Relaxed surfaces of VO6Na7 (P213)

Miller indices refer to the conventional cell with roughly a = 9.2 Å. A slab's termination, or an adsorbate's site, needn't be the most stable one. Unless it was free, the lattice is the bulk crystal's, which may come from another functional.

A (110) slab (56 Na, 48 O and 8 V atoms), relaxed in r2SCAN:
112
Lattice="9.2005 0 0 0 13.0115 0 0 0 28.314" pbc="T T F"
O 1.041 3.55 7.862
Na 2.635 8.438 7.88
Na 2.701 11.188 7.883
Na 2.624 1.971 7.986
O 0.885 9.817 8.096
Na 2.961 4.691 8.32
Na 0.215 6.565 8.46
Na 0.112 12.93 8.727
O 4.351 3.123 9.021
O 2.368 6.668 9.122
O 2.402 12.995 9.068
O 4.143 9.557 9.204
O 8.44 1.946 9.305
V 0.118 3.416 9.276
Na 4.569 7.102 9.293
Na 5.768 11.09 9.262
O 8.327 4.816 9.445
O 7.992 11.143 9.424
V 9.082 9.812 9.481
Na 4.424 1.017 9.555
O 8.229 8.33 9.64
Na 6.238 3.93 10.121
Na 2.942 11.178 10.411
O 1.205 3.364 10.643
Na 2.529 8.411 10.601
Na 6.144 8.792 10.797
O 0.884 10.008 10.887
Na 1.494 0.974 11.019
Na 3.419 3.315 10.973
Na 7.998 6.425 10.985
O 5.459 12.693 11.038
Na 7.256 1.315 11.107
Na 1.627 5.662 11.089
O 5.728 6.414 11.114
Na 7.543 11.643 11.734
O 3.579 1.397 12.267
Na 9.125 2.757 12.435
O 6.883 3.138 12.388
O 3.661 4.988 12.434
O 3.716 7.768 12.441
V 4.472 12.951 12.438
V 4.691 6.357 12.487
Na 8.813 8.771 12.533
O 8.956 0.35 12.56
O 3.365 11.643 12.608
O 6.797 9.754 12.668
Na 1.044 11.479 12.672
O 0.223 6.517 12.803
Na 4.574 9.74 13.156
Na 7.58 5.048 13.322
Na 4.924 3.131 13.427
O 5.448 0.031 13.829
Na 7.243 1.44 13.883
Na 1.895 5.147 13.859
O 5.615 6.33 13.939
Na 1.941 7.876 13.87
Na 2.643 1.812 14.431
Na 6.541 8.388 14.444
O 1.015 9.934 14.375
O 0.848 3.222 14.485
Na 6.495 11.118 14.455
Na 0.324 0.122 14.886
Na 2.98 11.216 14.992
Na 9.174 6.525 15.158
O 4.823 9.747 15.511
Na 5.644 4.785 15.642
O 2.197 6.51 15.645
O 7.965 4.621 15.706
O 4.355 2.903 15.754
Na 4.213 7.493 15.781
V 0.091 9.907 15.827
O 2.283 0.115 15.926
Na 4.525 0.496 15.879
V 9.072 3.313 15.876
O 8.316 8.496 15.873
O 8.262 11.277 15.88
O 8.179 1.855 16.047
Na 2.942 4.621 16.58
Na 2.656 1.938 17.207
O 1.128 9.85 17.2
Na 6.227 10.602 17.225
Na 6.095 2.279 17.295
O 0.859 3.571 17.276
Na 3.398 9.839 17.329
Na 8.019 12.949 17.341
O 5.484 6.256 17.427
Na 1.544 7.472 17.517
Na 7.129 7.853 17.713
O 5.805 12.9 17.671
Na 7.542 5.086 17.903
Na 1.637 12.334 18.193
O 3.629 7.935 18.674
Na 9.024 2.236 18.759
V 4.481 6.452 18.833
O 3.392 5.121 18.89
O 3.727 11.448 18.869
O 3.84 1.307 19.009
Na 9.169 9.163 19.021
V 4.718 12.848 19.037
Na 1.167 5.174 19.052
O 8.744 6.707 19.11
O 7.002 3.269 19.246
O 6.968 9.597 19.192
O 8.951 0.13 19.293
Na 4.712 3.334 19.587
Na 4.815 9.699 19.854
Na 7.561 11.573 19.994
O 5.485 6.447 20.218
Na 7.224 1.282 20.328
Na 7.301 5.077 20.431
Na 7.235 7.826 20.434
O 5.641 12.714 20.452

A (100) slab (56 Na, 48 O and 8 V atoms), relaxed in r2SCAN:
112
Lattice="9.2005 0 0 0 9.2005 0 0 0 34.4473" pbc="T T F"
Na 8.27 8.596 7.74
O 7.142 6.852 8.189
Na 6.908 4.719 8.566
Na 0.154 6.078 8.825
Na 5.006 7.206 8.759
O 3.441 5.45 9.138
Na 5.769 0.993 9.246
O 5.263 3.247 9.287
O 8.009 0.973 9.406
O 0.765 8.239 9.426
Na 3.088 1.518 10.115
V 4.32 4.418 10.163
Na 2.683 7.311 10.323
V 9.109 0.132 10.428
Na 7.18 6.754 10.433
O 8.537 4.867 10.498
O 4.424 8.878 10.459
Na 7.447 2.881 10.577
O 5.389 5.424 11.055
O 0.996 1.232 11.193
O 3.289 3.551 11.244
Na 1.012 3.592 11.329
O 8.237 8.443 11.615
Na 0.341 6.369 11.983
Na 6.099 0.36 12.082
Na 4.586 7.164 12.309
Na 2.619 0.001 12.351
Na 7.068 4.598 12.474
O 2.369 7 12.565
O 6.87 2.353 12.652
Na 4.692 2.845 12.992
Na 8.885 1.682 13.344
Na 2.996 4.962 13.294
O 0.985 3.755 13.714
O 8.349 5.87 13.941
Na 8.106 8.169 13.914
O 3.816 0.928 14.018
O 5.811 8.181 14.017
Na 1.692 7.666 14.606
O 4.768 4.373 14.738
V 0.137 4.767 14.818
Na 6.534 2.776 14.853
Na 2.005 2.031 14.951
V 4.767 9.116 15.023
O 0.303 0.291 15.156
Na 6.285 6.093 15.189
O 8.351 3.791 15.815
O 1.241 5.645 15.808
O 3.735 8.066 15.918
O 5.677 0.914 16.087
Na 3.535 5.746 16.057
Na 4.25 2.964 16.512
Na 7.67 8.88 16.615
Na 1.99 0.062 16.866
Na 0.025 1.958 16.865
O 2.249 2.264 17.211
O 6.952 6.864 17.236
Na 7.211 4.662 17.581
Na 9.176 6.558 17.582
Na 1.53 4.279 17.833
Na 4.951 7.565 17.935
Na 5.665 1.146 18.39
O 3.523 5.515 18.361
O 5.466 3.466 18.53
O 7.96 1.045 18.64
O 0.85 8.391 18.632
Na 2.915 1.493 19.258
O 8.898 4.891 19.291
V 4.434 4.516 19.425
Na 7.196 6.631 19.496
V 9.063 0.167 19.629
Na 2.666 7.377 19.595
O 4.432 8.974 19.71
Na 7.509 3.066 19.841
O 3.39 3.581 20.43
O 5.384 5.528 20.429
O 0.852 1.27 20.507
Na 1.095 3.568 20.533
O 8.215 8.356 20.734
Na 0.316 6.282 21.103
Na 6.205 0.361 21.154
Na 4.508 7.446 21.456
O 2.331 6.953 21.796
O 6.831 2.4 21.883
Na 2.133 9.198 21.973
Na 4.615 2.564 22.138
Na 6.581 4.601 22.096
Na 3.101 4.961 22.365
Na 8.86 1.769 22.464
O 0.964 3.843 22.832
Na 8.188 8.192 23.118
O 5.911 8.151 23.203
O 8.204 5.832 23.254
O 3.811 0.823 23.392
O 0.663 0.267 23.95
Na 1.753 7.481 23.87
Na 2.02 2.154 24.014
O 4.777 4.278 23.989
V 0.092 4.733 24.019
Na 6.518 2.711 24.125
Na 6.112 6.118 24.333
V 4.881 9.018 24.284
O 8.436 3.639 25.022
O 1.191 5.573 25.041
Na 3.431 5.593 25.202
O 3.937 7.847 25.16
O 5.76 0.849 25.309
Na 9.047 1.477 25.622
Na 4.194 2.606 25.689
Na 2.292 0.119 25.881
O 2.058 2.252 26.258
Na 0.93 3.996 26.707

A (111) slab (56 Na, 48 O and 8 V atoms), relaxed in r2SCAN with the first 46 atoms held:
112
Lattice="13.0115 0 0 6.5057 11.2683 0 0 0 25.2582" pbc="T T F"
O 13.011 7.512 10.666
O 3.253 1.78 10.805
O 9.843 1.927 10.805
O 6.421 7.561 10.805
O 0 0 10.91
O 16.138 5.424 11.241
O 9.639 5.848 11.241
O 13.257 11.264 11.241
Na 12.066 5.846 11.812
Na 14.927 7.527 11.812
Na 12.041 9.164 11.812
Na 7.946 1.952 11.98
Na 4.223 3.41 11.98
O 12.654 3.55 11.952
Na 7.348 5.906 11.98
O 16.622 9.184 11.952
O 9.759 9.803 11.952
Na 1.888 0.522 12.099
Na 4.628 0.515 12.081
Na 11.615 1.374 12.099
Na 10.251 3.75 12.081
Na 4.638 7.002 12.081
Na 6.013 9.372 12.099
O 6.506 3.756 12.536
Na 14.539 4.638 12.722
Na 9.759 7.626 12.722
Na 14.737 10.272 12.722
O 14.357 6.59 13.956
O 11.54 6.808 13.956
O 13.137 9.138 13.956
O 8.413 0.818 14.151
Na 12.908 2.724 14.164
O 3.008 3.573 14.151
O 8.096 6.877 14.151
Na 17.209 9.817 14.164
Na 8.917 9.995 14.164
O 4.451 1.186 14.265
O 9.759 3.262 14.265
O 5.307 6.82 14.265
O 11.23 0.891 14.356
O 1.662 1.097 14.356
Na 6.517 2.174 14.361
Na 5.13 4.538 14.361
Na 7.87 4.556 14.361
O 6.625 9.28 14.356
V 13.011 7.512 14.511
Na 14.21 2.984 7.449
Na 8.49 8.738 7.449
Na 16.334 10.815 7.449
O 13.065 1.638 8.675
O 7.897 10.403 8.675
O 18.072 10.496 8.675
O 14.928 4.5 8.848
O 9.444 7.359 8.848
O 14.662 10.678 8.848
Na 4.41 2.368 9.015
Na 8.756 2.635 9.015
O 10.964 4.965 8.977
Na 6.352 6.265 9.015
O 16.241 7.013 8.977
O 11.829 10.559 8.977
O 6.627 1.778 9.117
O 4.732 4.641 9.117
O 8.159 4.85 9.117
V 0 0 9.2
Na 13.088 5.698 9.334
Na 11.402 8.353 9.334
Na 14.544 8.485 9.334
V 6.713 0.117 9.524
V 3.251 5.397 9.524
V 9.554 5.755 9.524
Na 11.606 2.95 9.876
Na 17.665 8.576 9.876
Na 9.763 11.011 9.876
Na 6.506 3.756 10.3
Na 14.353 2.821 10.492
Na 8.278 8.696 10.492
Na 16.403 11.02 10.492
V 9.753 1.647 14.835
V 3.055 1.998 14.835
V 6.709 7.623 14.835
Na 11.207 4.843 15.125
Na 16.226 7.284 15.125
Na 11.602 10.41 15.125
Na 0 0 15.413
O 6.506 3.756 15.984
O 13.028 3.737 16.222
Na 15.159 4.619 16.225
Na 9.432 7.099 16.225
O 13.011 7.512 16.233
O 9.734 9.385 16.222
O 16.272 9.414 16.222
Na 14.443 10.819 16.225
O 9.603 1.656 16.534
O 3.139 2.124 16.534
O 6.776 7.488 16.534
Na 5.57 2.035 17.044
Na 8.464 3.806 17.044
Na 5.483 5.427 17.044
O 10.22 5.161 17.108
O 16.443 6.27 17.108
O 12.372 11.105 17.108
Na 3.593 0.019 17.332
Na 13.959 1.976 17.326
Na 11.199 3.102 17.332
Na 12.387 5.611 17.346
Na 14.97 7.922 17.346
Na 4.726 8.147 17.332
Na 11.677 9.003 17.346
Na 7.743 9.46 17.326
Na 17.332 11.101 17.326
O 0 0 17.583

A (201) slab (84 Na, 72 O and 12 V atoms), relaxed in r2SCAN with the first 86 atoms held:
168
Lattice="9.2005 0 0 0 20.5729 0 0 0 30.0045" pbc="T T F"
V 4.46 10.224 11.728
O 8.948 10.626 11.803
Na 4.951 13.581 11.841
V 0.14 0.188 11.853
O 3.387 8.972 12.229
O 8.353 19.436 12.295
Na 1.08 8.837 12.399
Na 8.12 3.632 12.524
Na 0.015 17.321 12.481
Na 4.25 18.375 12.54
O 5.814 3.576 12.735
Na 7.256 12.046 12.78
O 0.848 14.022 12.836
Na 6.287 1.222 12.919
O 2.24 17.46 12.864
Na 1.687 2.893 12.971
O 6.84 7.227 13.025
O 5.448 10.665 13.053
Na 2.656 12.642 13.11
O 1.214 0.538 13.155
Na 8.85 6.313 13.35
Na 3.52 0.483 13.365
Na 4.615 7.366 13.409
Na 5.68 15.85 13.491
O 3.753 5.252 13.595
O 7.987 15.715 13.661
V 4.741 3.926 14.036
Na 0.35 11.106 14.049
O 4.347 14.062 14.087
V 9.06 14.464 14.162
O 0.253 4.228 14.313
Na 6.56 9.086 14.285
Na 2.913 15.936 14.349
Na 7.241 19.398 14.298
O 3.733 2.566 14.357
Na 1.541 18.957 14.365
O 1.036 7.996 14.558
O 5.467 17.893 14.562
Na 3.059 9.297 14.679
O 8.165 13.083 14.671
Na 1.944 5.861 14.863
Na 4.586 11.786 14.857
O 6.96 0.948 15.029
O 2.36 11.396 14.975
Na 9.186 0.558 15.148
Na 6.545 6.483 15.141
Na 7.659 3.047 15.326
O 3.565 19.834 15.333
O 5.636 4.347 15.447
O 0.867 15.023 15.443
O 8.333 9.778 15.647
Na 6.141 13.96 15.639
Na 1.96 3.258 15.719
O 4.853 8.116 15.692
Na 2.641 13.518 15.706
Na 7.514 16.98 15.655
V 4.46 18.453 15.842
O 8.948 18.855 15.918
Na 4.951 1.238 15.955
V 0.14 8.418 15.968
O 3.387 17.202 16.343
O 8.353 7.092 16.41
Na 1.08 17.066 16.514
Na 0.015 4.977 16.596
Na 8.12 11.861 16.639
Na 4.25 6.031 16.655
O 5.814 11.805 16.85
Na 7.256 20.275 16.894
O 0.848 1.678 16.951
O 2.24 5.116 16.979
Na 6.287 9.451 17.034
Na 1.687 11.122 17.085
O 6.84 15.457 17.14
Na 2.656 0.298 17.225
O 5.448 18.895 17.168
O 1.214 8.768 17.269
Na 3.52 8.712 17.48
Na 8.85 14.542 17.464
Na 4.615 15.596 17.523
Na 5.68 3.506 17.605
O 3.753 13.481 17.709
O 7.987 3.371 17.776
O 4.347 1.718 18.201
V 4.741 12.155 18.151
Na 0.35 19.335 18.164
V 9.06 2.12 18.277
Na 5.836 17.695 7.706
O 5.717 15.632 8.62
O 0.761 5.593 8.795
O 6.75 19.229 8.901
Na 2.802 4.804 8.983
Na 8.902 18.758 9.034
Na 7.901 15.149 9.051
Na 5.212 13.255 9.274
Na 5.727 7.505 9.391
O 3.747 17.453 9.453
O 7.926 7.432 9.586
Na 4.674 19.449 9.65
Na 0.341 3.253 9.944
V 4.673 16.09 9.916
V 9.034 6.231 10.058
Na 6.724 0.422 10.249
O 4.305 5.948 10.179
Na 7.338 10.99 10.201
O 3.696 14.748 10.283
O 9.062 16.695 10.317
Na 2.914 7.702 10.369
O 5.46 9.635 10.447
O 7.126 13.244 10.55
O 1.018 20.272 10.455
Na 2.878 1.08 10.681
O 2.413 3.213 10.742
Na 1.884 18.128 10.695
Na 4.588 3.71 10.819
O 8.183 4.901 10.752
Na 7.137 18.055 10.783
Na 0.305 12.569 11.033
O 3.679 11.662 11.234
O 0.914 6.883 11.282
O 5.617 16.469 11.325
Na 1.837 15.58 11.372
O 4.757 0.022 11.534
O 8.351 1.546 11.471
Na 6.201 5.769 11.534
Na 7.574 8.678 11.528
Na 7.683 15.189 11.481
Na 2.553 5.317 11.653
Na 7.153 7.026 18.351
Na 2.973 3.666 18.477
Na 1.601 6.575 18.47
O 3.751 10.798 18.533
O 0.157 12.321 18.47
Na 3.083 17.727 18.523
Na 6.438 17.337 18.632
O 5.514 5.461 18.722
O 1.017 16.448 18.679
O 8.279 0.682 18.771
Na 4.905 20.348 18.972
Na 9.188 8.634 19.185
Na 2.537 14.862 19.222
O 3.583 7.443 19.252
O 7.013 9.131 19.263
Na 7.478 11.264 19.324
Na 6.484 14.788 19.309
O 5.618 12.645 19.55
O 2.526 19.672 19.455
O 0.859 2.709 19.558
Na 7.514 4.642 19.635
O 4.462 16.222 19.688
O 8.297 18.169 19.721
Na 2.738 1.354 19.803
O 8.906 6.396 19.825
Na 2.124 11.922 19.755
V 4.434 6.113 19.946
Na 4.941 9.091 20.06
V 0.072 16.827 20.088
O 3.326 4.912 20.419
Na 0.074 13.467 20.354
Na 1.126 4.839 20.613
O 8.347 15.464 20.551
Na 0.612 19.661 20.73
Na 7.403 7.539 21.022
Na 4.301 14.159 20.971
Na 3.301 17.767 20.954
O 2.15 13.688 21.103
O 5.361 6.751 21.209
O 1.117 17.285 21.384
Na 1.236 15.222 22.299
